Relaxed crystal structures

KSi2 (P-3m1), relaxed in r2SCAN+rVV10:
{"group": "P-3m1", "cell": {"a": 3.932, "c": 5.621}, "sites": [["K", "1a", 0, 0, 0], ["Si", "2d", "1/3", "2/3", 0.4482]]}

RePt2 (P-3m1), relaxed in r2SCAN+rVV10:
{"group": "P-3m1", "cell": {"a": 2.758, "c": 6.755}, "sites": [["Re", "1a", 0, 0, 0], ["Pt", "2d", "1/3", "2/3", 0.3242]]}

TiCd2 (C2/m), relaxed in r2SCAN+rVV10:
{"group": "C2/m", "cell": {"a": 5.386, "b": 2.936, "c": 7.424, "beta": 92.81}, "sites": [["Ti", "2a", 0, 0, 0], ["Cd", "4i", 0.3312, 0, 0.327]]}

TiCd2 (I4/mmm), no spin, relaxed in r2SCAN+rVV10:
{"group": "I4/mmm", "cell": {"a": 2.986, "c": 12.682}, "sites": [["Ti", "2a", 0, 0, 0], ["Cd", "4e", 0, 0, 0.3373]]}

Mg2Hf (P-3m1), relaxed in r2SCAN:
{"group": "P-3m1", "cell": {"a": 3.088, "c": 7.993}, "sites": [["Hf", "1a", 0, 0, 0], ["Mg", "2d", "1/3", "2/3", 0.3335]]}

HgZn2 (P-3m1), relaxed in r2SCAN:
{"group": "P-3m1", "cell": {"a": 3.131, "c": 6.343}, "sites": [["Hg", "1a", 0, 0, 0], ["Zn", "2d", "1/3", "2/3", 0.3497]]}

Zn2Al (P-3m1), relaxed in r2SCAN+rVV10:
{"group": "P-3m1", "cell": {"a": 2.785, "c": 6.587}, "sites": [["Al", "1a", 0, 0, 0], ["Zn", "2d", "1/3", "2/3", 0.3376]]}

Cd2Zn (P-3m1), relaxed in r2SCAN+rVV10:
{"group": "P-3m1", "cell": {"a": 3.102, "c": 6.873}, "sites": [["Zn", "1a", 0, 0, 0], ["Cd", "2d", "1/3", "2/3", 0.3197]]}

Cd (R-3m), relaxed in r2SCAN+rVV10:
{"group": "R-3m", "cell": {"a": 2.966, "c": 8.461}, "sites": [["Cd", "3a", 0, 0, 0]]}

HgCd2 (P-3m1), relaxed in r2SCAN+rVV10:
{"group": "P-3m1", "cell": {"a": 3.302, "c": 6.981}, "sites": [["Hg", "1a", 0, 0, 0], ["Cd", "2d", "1/3", "2/3", 0.3333]]}

Ba2Pt (P-3m1), relaxed in r2SCAN:
{"group": "P-3m1", "cell": {"a": 4.579, "c": 7.62}, "sites": [["Pt", "1a", 0, 0, 0], ["Ba", "2d", "1/3", "2/3", 0.2204]]}

Ba2S (P-3m1), relaxed in r2SCAN:
{"group": "P-3m1", "cell": {"a": 4.563, "c": 7.707}, "sites": [["S", "1a", 0, 0, 0], ["Ba", "2d", "1/3", "2/3", 0.2367]]}

RePd2 (P-3m1), relaxed in r2SCAN+rVV10:
{"group": "P-3m1", "cell": {"a": 2.734, "c": 6.729}, "sites": [["Re", "1a", 0, 0, 0], ["Pd", "2d", "1/3", "2/3", 0.3268]]}

PtAu2 (P-3m1), relaxed in r2SCAN+rVV10:
{"group": "P-3m1", "cell": {"a": 2.841, "c": 7.042}, "sites": [["Pt", "1a", 0, 0, 0], ["Au", "2d", "1/3", "2/3", 0.3306]]}
